Relaxed structures from a DFT study of Al at the Σ3 (111)[1-10] symmetric tilt grain boundary (coherent twin) in fcc Ir

They can include metastable forms and reference structures, such as a clean host or a free molecule. Learned potentials proposed many of the starting structures, and made any amorphous part.

A bicrystal and its third vector (AlIr143), relaxed in r2SCAN:
144
Lattice="8.1564 -4.7091 0 8.1564 4.7091 0 0 0 26.6314" pbc="T T T"
Ir 6.117 -3.532 0
Ir 8.836 -3.532 0
Ir 2.04 -1.178 0
Ir 4.757 -1.177 0
Ir 7.477 -1.176 0
Ir 10.196 -1.176 0
Ir 12.915 -1.177 0
Ir 3.4 1.177 0
Ir 6.117 1.177 0
Ir 8.836 1.176 0
Ir 11.555 1.177 0
Ir 7.476 3.532 0
Ir 7.479 -4.316 2.227
Ir 3.399 -1.963 2.23
Ir 6.118 -1.963 2.228
Ir 8.837 -1.965 2.227
Ir 11.555 -1.962 2.229
Ir 2.038 0.393 2.227
Ir 4.759 0.392 2.23
Ir 7.477 0.393 2.23
Ir 10.196 0.393 2.23
Ir 12.914 0.392 2.23
Ir 6.117 2.747 2.23
Ir 8.837 2.747 2.229
Ir 4.758 -2.746 4.435
Ir 7.477 -2.748 4.437
Ir 10.194 -2.748 4.436
Ir 0.679 -0.391 4.436
Ir 3.401 -0.394 4.439
Ir 6.116 -0.394 4.435
Ir 8.836 -0.39 4.439
Ir 11.555 -0.393 4.435
Ir 14.271 -0.394 4.439
Ir 4.757 1.963 4.435
Ir 7.477 1.962 4.435
Ir 10.194 1.962 4.435
Ir 6.119 -3.533 6.657
Ir 8.836 -3.532 6.664
Ir 2.039 -1.176 6.656
Ir 4.761 -1.179 6.666
Ir 7.478 -1.178 6.657
Ir 10.194 -1.178 6.657
Ir 12.912 -1.179 6.666
Ir 3.397 1.176 6.656
Ir 6.117 1.177 6.657
Ir 8.836 1.18 6.666
Ir 11.555 1.177 6.657
Ir 7.476 3.534 6.657
Ir 7.479 -4.316 8.887
Ir 6.11 -1.958 8.869
Ir 8.836 -1.965 8.887
Ir 11.563 -1.958 8.869
Ir 2.038 0.393 8.887
Ir 4.755 0.396 8.884
Ir 7.474 0.387 8.884
Ir 10.199 0.387 8.884
Ir 12.917 0.396 8.884
Ir 6.123 2.746 8.884
Ir 8.836 2.737 8.869
Ir 11.55 2.747 8.884
Ir 7.482 -2.751 11.105
Ir 10.19 -2.751 11.104
Ir 4.76 -2.745 11.09
Ir 0.679 -0.386 11.104
Ir 3.391 -0.389 11.093
Ir 6.116 -0.396 11.09
Ir 8.836 -0.4 11.093
Ir 11.555 -0.397 11.091
Ir 14.279 -0.389 11.093
Ir 4.755 1.964 11.091
Ir 7.48 1.963 11.091
Ir 10.191 1.963 11.091
Al 8.836 -3.532 13.315
Ir 2.043 -1.168 13.316
Ir 4.758 -1.178 13.315
Ir 7.487 -1.179 13.315
Ir 10.185 -1.179 13.315
Ir 12.914 -1.178 13.315
Ir 3.391 1.168 13.316
Ir 6.117 1.177 13.315
Ir 8.836 1.177 13.315
Ir 11.555 1.176 13.315
Ir 14.28 1.168 13.315
Ir 7.472 3.541 13.315
Ir 7.482 -2.751 15.527
Ir 10.19 -2.751 15.526
Ir 4.761 -2.745 15.539
Ir 0.68 -0.387 15.526
Ir 3.393 -0.39 15.537
Ir 6.117 -0.397 15.539
Ir 8.836 -0.401 15.537
Ir 11.556 -0.397 15.54
Ir 14.28 -0.39 15.537
Ir 4.756 1.964 15.54
Ir 7.48 1.962 15.54
Ir 10.192 1.962 15.54
Ir 7.478 -4.316 17.744
Ir 8.836 -1.964 17.744
Ir 2.036 0.393 17.744
Ir 4.755 0.397 17.746
Ir 7.473 0.387 17.746
Ir 10.197 0.387 17.747
Ir 12.916 0.397 17.746
Ir 6.122 2.747 17.747
Ir 11.549 2.746 17.746
Ir 6.109 -1.958 17.762
Ir 11.562 -1.958 17.762
Ir 8.836 2.738 17.762
Ir 6.119 -3.533 19.974
Ir 8.836 -3.532 19.966
Ir 2.039 -1.176 19.974
Ir 4.76 -1.179 19.964
Ir 7.478 -1.179 19.974
Ir 10.194 -1.178 19.974
Ir 12.912 -1.179 19.964
Ir 3.397 1.175 19.974
Ir 6.117 1.177 19.974
Ir 8.836 1.18 19.964
Ir 11.555 1.177 19.974
Ir 7.476 3.533 19.974
Ir 4.758 -2.746 22.195
Ir 7.478 -2.748 22.194
Ir 10.195 -2.748 22.194
Ir 0.68 -0.392 22.194
Ir 3.4 -0.394 22.192
Ir 6.117 -0.394 22.195
Ir 8.836 -0.39 22.192
Ir 11.556 -0.394 22.195
Ir 14.272 -0.394 22.192
Ir 4.758 1.963 22.195
Ir 7.478 1.962 22.195
Ir 10.194 1.961 22.195
Ir 7.478 -4.315 24.405
Ir 3.399 -1.962 24.401
Ir 6.117 -1.962 24.402
Ir 8.836 -1.964 24.405
Ir 11.554 -1.962 24.403
Ir 2.037 0.394 24.405
Ir 4.758 0.392 24.401
Ir 7.476 0.393 24.401
Ir 10.195 0.393 24.401
Ir 12.914 0.392 24.401
Ir 6.116 2.747 24.401
Ir 8.836 2.747 24.403

A bicrystal and its third vector (Ir144), relaxed in r2SCAN:
144
Lattice="8.1564 -4.7091 0 8.1564 4.7091 0 0 0 26.6397" pbc="T T T"
Ir 6.117 -3.532 0
Ir 8.836 -3.532 0
Ir 2.039 -1.177 0
Ir 4.758 -1.177 0
Ir 7.477 -1.177 0
Ir 10.196 -1.177 0
Ir 12.914 -1.177 0
Ir 3.399 1.177 0
Ir 6.117 1.177 0
Ir 8.836 1.177 0
Ir 11.555 1.177 0
Ir 7.477 3.532 0
Ir 7.477 -4.317 2.229
Ir 3.399 -1.962 2.229
Ir 6.117 -1.962 2.229
Ir 8.836 -1.962 2.229
Ir 11.555 -1.962 2.229
Ir 2.039 0.392 2.229
Ir 4.758 0.392 2.229
Ir 7.477 0.392 2.229
Ir 10.196 0.392 2.229
Ir 12.914 0.392 2.229
Ir 6.117 2.747 2.229
Ir 8.836 2.747 2.229
Ir 4.758 -2.747 4.437
Ir 7.477 -2.747 4.437
Ir 10.196 -2.747 4.437
Ir 0.68 -0.392 4.437
Ir 3.399 -0.392 4.437
Ir 6.117 -0.392 4.437
Ir 8.836 -0.392 4.437
Ir 11.555 -0.392 4.437
Ir 14.274 -0.392 4.437
Ir 4.758 1.962 4.437
Ir 7.477 1.962 4.437
Ir 10.196 1.962 4.437
Ir 6.117 -3.532 6.66
Ir 8.836 -3.532 6.66
Ir 2.039 -1.177 6.66
Ir 4.758 -1.177 6.66
Ir 7.477 -1.177 6.66
Ir 10.196 -1.177 6.66
Ir 12.914 -1.177 6.66
Ir 3.399 1.177 6.66
Ir 6.117 1.177 6.66
Ir 8.836 1.177 6.66
Ir 11.555 1.177 6.66
Ir 7.477 3.532 6.66
Ir 7.477 -4.317 8.883
Ir 3.399 -1.962 8.883
Ir 6.117 -1.962 8.883
Ir 8.836 -1.962 8.883
Ir 11.555 -1.962 8.883
Ir 2.039 0.392 8.883
Ir 4.758 0.392 8.883
Ir 7.477 0.392 8.883
Ir 10.196 0.392 8.883
Ir 12.914 0.392 8.883
Ir 6.117 2.747 8.883
Ir 8.836 2.747 8.883
Ir 4.758 -2.747 11.091
Ir 7.477 -2.747 11.091
Ir 10.196 -2.747 11.091
Ir 0.68 -0.392 11.091
Ir 3.399 -0.392 11.091
Ir 6.117 -0.392 11.091
Ir 8.836 -0.392 11.091
Ir 11.555 -0.392 11.091
Ir 14.274 -0.392 11.091
Ir 4.758 1.962 11.091
Ir 7.477 1.962 11.091
Ir 10.196 1.962 11.091
Ir 6.117 -3.532 13.32
Ir 8.836 -3.532 13.32
Ir 2.039 -1.177 13.32
Ir 4.758 -1.177 13.32
Ir 7.477 -1.177 13.32
Ir 10.196 -1.177 13.32
Ir 12.914 -1.177 13.32
Ir 3.399 1.177 13.32
Ir 6.117 1.177 13.32
Ir 8.836 1.177 13.32
Ir 11.555 1.177 13.32
Ir 7.477 3.532 13.32
Ir 4.758 -2.747 15.549
Ir 7.477 -2.747 15.549
Ir 10.196 -2.747 15.549
Ir 0.68 -0.392 15.549
Ir 3.399 -0.392 15.549
Ir 6.117 -0.392 15.549
Ir 8.836 -0.392 15.549
Ir 11.555 -0.392 15.549
Ir 14.274 -0.392 15.549
Ir 4.758 1.962 15.549
Ir 7.477 1.962 15.549
Ir 10.196 1.962 15.549
Ir 7.477 -4.317 17.757
Ir 3.399 -1.962 17.757
Ir 6.117 -1.962 17.757
Ir 8.836 -1.962 17.757
Ir 11.555 -1.962 17.757
Ir 2.039 0.392 17.757
Ir 4.758 0.392 17.757
Ir 7.477 0.392 17.757
Ir 10.196 0.392 17.757
Ir 12.914 0.392 17.757
Ir 6.117 2.747 17.757
Ir 8.836 2.747 17.757
Ir 6.117 -3.532 19.98
Ir 8.836 -3.532 19.98
Ir 2.039 -1.177 19.98
Ir 4.758 -1.177 19.98
Ir 7.477 -1.177 19.98
Ir 10.196 -1.177 19.98
Ir 12.914 -1.177 19.98
Ir 3.399 1.177 19.98
Ir 6.117 1.177 19.98
Ir 8.836 1.177 19.98
Ir 11.555 1.177 19.98
Ir 7.477 3.532 19.98
Ir 4.758 -2.747 22.203
Ir 7.477 -2.747 22.203
Ir 10.196 -2.747 22.203
Ir 0.68 -0.392 22.203
Ir 3.399 -0.392 22.203
Ir 6.117 -0.392 22.203
Ir 8.836 -0.392 22.203
Ir 11.555 -0.392 22.203
Ir 14.274 -0.392 22.203
Ir 4.758 1.962 22.203
Ir 7.477 1.962 22.203
Ir 10.196 1.962 22.203
Ir 7.477 -4.317 24.411
Ir 3.399 -1.962 24.411
Ir 6.117 -1.962 24.411
Ir 8.836 -1.962 24.411
Ir 11.555 -1.962 24.411
Ir 2.039 0.392 24.411
Ir 4.758 0.392 24.411
Ir 7.477 0.392 24.411
Ir 10.196 0.392 24.411
Ir 12.914 0.392 24.411
Ir 6.117 2.747 24.411
Ir 8.836 2.747 24.411

A bicrystal and its third vector (AlIr59), relaxed in r2SCAN:
60
Lattice="4.0782 2.3546 0 -5.4376 4.7091 0 0 0.0001 26.6268" pbc="T T T"
Ir 0.68 1.178 0
Ir -3.398 3.532 0
Ir -0.68 3.534 0
Ir 2.041 3.532 0
Ir -2.039 5.888 0
Ir -2.037 2.749 2.23
Ir 0.681 2.749 2.232
Ir 3.4 2.749 2.224
Ir -3.397 5.103 2.232
Ir -0.678 5.103 2.23
Ir -0.678 1.964 4.44
Ir 2.04 1.963 4.44
Ir -4.756 4.319 4.44
Ir -2.038 4.318 4.435
Ir 0.681 4.318 4.435
Ir 0.677 1.177 6.673
Ir -3.394 3.532 6.662
Ir -0.678 3.537 6.662
Ir 2.041 3.532 6.655
Ir -2.039 5.889 6.655
Ir -2.05 2.75 8.872
Ir 0.684 2.746 8.888
Ir 3.408 2.753 8.88
Ir -3.398 5.107 8.888
Ir -0.683 5.092 8.872
Ir -0.677 1.961 11.113
Ir 2.043 1.965 11.106
Ir -4.758 4.321 11.113
Ir -2.044 4.322 11.089
Ir 0.681 4.311 11.089
Al 0.678 1.177 13.314
Ir -3.372 3.527 13.314
Ir 2.027 3.52 13.314
Ir -0.671 3.559 13.314
Ir -2.056 5.882 13.314
Ir -0.677 1.961 15.514
Ir 2.042 1.965 15.521
Ir -4.759 4.321 15.514
Ir -2.044 4.322 15.539
Ir 0.681 4.311 15.539
Ir 0.684 2.746 17.74
Ir 3.408 2.753 17.747
Ir -3.398 5.107 17.74
Ir -2.05 2.75 17.755
Ir -0.684 5.092 17.755
Ir 0.677 1.177 19.954
Ir -3.394 3.531 19.965
Ir -0.678 3.537 19.965
Ir 2.041 3.532 19.973
Ir -2.039 5.889 19.973
Ir -0.678 1.964 22.188
Ir 2.04 1.963 22.187
Ir -4.756 4.319 22.188
Ir -2.038 4.318 22.192
Ir 0.681 4.318 22.192
Ir -2.037 2.749 24.397
Ir 0.681 2.749 24.396
Ir 3.4 2.749 24.403
Ir -3.397 5.103 24.396
Ir -0.678 5.103 24.397

A bicrystal and its third vector (Ir60), relaxed in r2SCAN:
60
Lattice="4.0782 2.3546 0 -5.4376 4.7091 0 0 0 26.6411" pbc="T T T"
Ir 0.678 1.176 0
Ir -3.4 3.531 0
Ir -0.681 3.531 0
Ir 2.037 3.531 0
Ir -2.041 5.885 0
Ir -2.039 2.747 2.229
Ir 0.68 2.747 2.229
Ir 3.399 2.747 2.229
Ir -3.398 5.102 2.229
Ir -0.679 5.102 2.229
Ir -0.679 1.963 4.437
Ir 2.04 1.963 4.437
Ir -4.757 4.317 4.437
Ir -2.038 4.317 4.437
Ir 0.681 4.317 4.437
Ir 0.68 1.177 6.66
Ir -3.399 3.532 6.66
Ir -0.68 3.532 6.66
Ir 2.039 3.532 6.66
Ir -2.039 5.886 6.66
Ir -2.04 2.746 8.883
Ir 0.679 2.746 8.883
Ir 3.398 2.746 8.883
Ir -3.399 5.101 8.883
Ir -0.681 5.101 8.883
Ir -0.68 1.962 11.092
Ir 2.039 1.962 11.092
Ir -4.758 4.316 11.092
Ir -2.04 4.316 11.092
Ir 0.679 4.316 11.092
Ir 0.681 1.178 13.321
Ir -3.397 3.533 13.321
Ir -0.678 3.533 13.321
Ir 2.041 3.533 13.321
Ir -2.037 5.887 13.321
Ir -0.68 1.962 15.549
Ir 2.039 1.962 15.549
Ir -4.758 4.316 15.549
Ir -2.04 4.316 15.549
Ir 0.679 4.316 15.549
Ir -2.04 2.746 17.758
Ir 0.679 2.746 17.758
Ir 3.398 2.746 17.758
Ir -3.399 5.101 17.758
Ir -0.681 5.101 17.758
Ir 0.68 1.177 19.981
Ir -3.399 3.532 19.981
Ir -0.68 3.532 19.981
Ir 2.039 3.532 19.981
Ir -2.039 5.886 19.981
Ir -0.679 1.963 22.204
Ir 2.04 1.963 22.204
Ir -4.757 4.317 22.204
Ir -2.038 4.317 22.204
Ir 0.681 4.317 22.204
Ir -2.039 2.747 24.412
Ir 0.68 2.747 24.412
Ir 3.399 2.747 24.412
Ir -3.398 5.102 24.412
Ir -0.679 5.102 24.412

A bicrystal and its third vector (AlIr35), relaxed in r2SCAN:
36
Lattice="4.0782 -2.3546 0 4.0782 2.3546 0 0 0 26.6051" pbc="T T T"
Ir 2.038 -1.175 0
Ir 4.758 -1.175 0
Ir 3.398 1.179 0
Ir 3.401 -1.959 2.23
Ir 2.036 0.396 2.23
Ir 4.757 0.391 2.23
Ir 0.679 -0.387 4.44
Ir 3.402 -0.393 4.44
Ir 6.113 -0.393 4.44
Ir 2.038 -1.176 6.648
Ir 3.398 1.179 6.648
Ir 4.757 -1.176 6.692
Ir 3.398 -1.96 8.877
Ir 2.038 0.394 8.877
Ir 4.757 0.394 8.877
Ir 0.679 -0.385 11.114
Ir 3.403 -0.394 11.114
Ir 6.111 -0.394 11.114
Ir 2.038 -1.176 13.303
Al 4.757 -1.176 13.303
Ir 3.398 1.179 13.303
Ir 0.679 -0.385 15.492
Ir 3.403 -0.394 15.491
Ir 6.111 -0.394 15.492
Ir 3.398 -1.961 17.728
Ir 2.038 0.394 17.728
Ir 4.757 0.394 17.728
Ir 4.757 -1.176 19.913
Ir 2.038 -1.176 19.958
Ir 3.398 1.179 19.958
Ir 0.679 -0.387 22.166
Ir 3.402 -0.393 22.166
Ir 6.113 -0.393 22.166
Ir 3.4 -1.959 24.376
Ir 2.036 0.396 24.375
Ir 4.757 0.391 24.375

A bicrystal and its third vector (Ir36), relaxed in r2SCAN:
{"group": "P6_3/mmc", "cell": {"a": 2.719, "c": 26.639}, "sites": [["Ir", "2a", 0, 0, 0], ["Ir", "2b", 0, 0, 0.25], ["Ir", "4f", "1/3", "2/3", 0.0834], ["Ir", "4f", "1/3", "2/3", 0.6663]]}
